Relaxed structures: Fm-3m YH2(111) on Fm-3m Pt(111)

4 cells of YH2(111) on 7 of Pt(111), with [1-10] along [2-31]; the film is strained by +0.3% and +0.3% in the plane and +0.1% along its normal. The learned potential PET-MAD placed the film on the substrate, for up to three pairs of terminations. DFT then relaxed up to 6 Å on each side of the interface, with the rest of the substrate held and the rest of the film rigid, and the same atoms of each slab alone.

The interface (32 H, 42 Pt and 16 Y atoms), relaxed in r2SCAN+rVV10:
90
Lattice="-1.3914 7.2298 0 -5.5655 -4.8199 0 0 0 38.4" pbc="T T F"
Pt -5.564 -1.602 7.363
Pt -2.781 -1.602 7.363
Pt -4.172 0.808 7.363
Pt -1.389 0.808 7.363
Pt -5.564 3.218 7.363
Pt -2.781 3.218 7.363
Pt -1.39 5.628 7.363
Pt -5.565 -3.213 9.654
Pt -4.173 -0.803 9.654
Pt -1.391 -0.803 9.654
Pt -5.565 1.607 9.654
Pt -2.782 1.607 9.654
Pt -4.173 4.017 9.654
Pt -1.39 4.017 9.654
Pt -4.174 -2.41 11.906
Pt -5.566 0 11.906
Pt -2.783 0 11.906
Pt 0 0 11.906
Pt -4.174 2.41 11.906
Pt -1.391 2.41 11.906
Pt -2.783 4.82 11.906
Pt -2.787 -1.62 14.147
Pt -1.403 0.816 14.149
Pt -1.376 5.629 14.147
Pt -5.566 -1.603 14.15
Pt -4.174 0.806 14.159
Pt -5.566 3.217 14.16
Pt -2.784 3.216 14.16
Pt -5.566 -3.187 16.427
Pt -4.189 -0.817 16.426
Pt -1.388 -0.804 16.358
Pt -1.367 4.006 16.431
Pt -5.555 1.616 16.455
Pt -2.793 1.612 16.457
Pt -4.17 4.002 16.46
Pt -2.788 -0.079 18.67
Pt -0.067 0.053 18.667
Pt -2.704 4.86 18.674
Pt -4.182 -2.412 18.864
Pt -5.551 0.004 18.864
Pt -4.175 2.417 18.868
Pt -1.4 2.42 18.872
H -4.19 2.41 20.555
Y -5.581 -1.607 21.223
Y -2.725 0.83 21.184
Y -6.289 1.907 21.174
Y -3.564 4.473 21.178
H -1.406 -0.801 21.885
H -4.126 -3.374 21.98
H -4.79 0.536 21.986
H -2.289 2.822 21.986
H -1.407 4.809 22.145
H -3.5 -1.208 22.163
H -0.729 1.22 22.281
H -5.58 -1.598 23.484
H -2.821 0.814 23.468
H -6.256 1.993 23.462
H -3.508 4.402 23.465
Y -4.204 -3.233 24.192
Y -1.409 -0.8 24.173
Y -4.879 0.405 24.204
Y -2.11 2.801 24.191
H -3.492 -1.217 24.912
H -0.72 1.198 24.923
H -4.192 2.41 24.878
H -1.415 4.818 24.91
H -4.195 -3.222 26.403
H -1.413 -0.812 26.403
H -4.891 0.392 26.403
H -2.108 2.802 26.403
Y -3.501 -1.216 27.144
Y -0.718 1.194 27.144
Y -4.196 2.399 27.144
Y -1.414 4.809 27.144
H -5.586 -1.615 27.912
H -2.803 0.795 27.912
H -6.282 2 27.912
H -3.499 4.41 27.912
H -3.504 -1.212 29.433
H -0.721 1.198 29.433
H -4.2 2.402 29.433
H -1.417 4.812 29.433
Y -5.586 -1.616 30.108
Y -2.803 0.794 30.108
Y -6.281 1.999 30.108
Y -3.499 4.409 30.108
H -4.189 -3.215 31.036
H -1.407 -0.805 31.036
H -4.885 0.4 31.036
H -2.102 2.81 31.036

The strained slab of Fm-3m YH2(111) alone (32 H and 16 Y atoms), relaxed in r2SCAN+rVV10:
48
Lattice="-1.3914 7.2298 0 -5.5655 -4.8199 0 0 0 24" pbc="T T F"
H -3.492 -1.22 6.662
H -0.709 1.19 6.662
H -4.187 2.395 6.662
H -1.404 4.804 6.662
Y -5.579 -1.622 7.6
Y -2.796 0.788 7.6
Y -6.274 1.993 7.6
Y -3.492 4.402 7.6
H -4.187 -3.228 8.216
H -1.405 -0.818 8.216
H -4.883 0.387 8.216
H -2.1 2.797 8.216
H -5.579 -1.621 9.76
H -2.796 0.789 9.76
H -6.275 1.994 9.76
H -3.492 4.404 9.76
Y -4.188 -3.226 10.498
Y -1.405 -0.816 10.498
Y -4.883 0.388 10.498
Y -2.1 2.799 10.498
H -3.493 -1.221 11.265
H -0.71 1.189 11.265
H -4.189 2.394 11.265
H -1.406 4.804 11.265
H -4.187 -3.224 12.745
H -1.404 -0.814 12.745
H -4.883 0.391 12.745
H -2.1 2.801 12.745
Y -3.492 -1.218 13.486
Y -0.71 1.192 13.486
Y -4.188 2.397 13.486
Y -1.405 4.807 13.486
H -5.578 -1.616 14.255
H -2.795 0.793 14.255
H -6.274 1.998 14.255
H -3.491 4.408 14.255
H -3.496 -1.214 15.775
H -0.713 1.196 15.775
H -4.192 2.401 15.775
H -1.409 4.811 15.775
Y -5.578 -1.617 16.45
Y -2.795 0.792 16.45
Y -6.273 1.997 16.45
Y -3.491 4.407 16.45
H -4.181 -3.216 17.379
H -1.398 -0.806 17.379
H -4.877 0.399 17.379
H -2.094 2.809 17.379
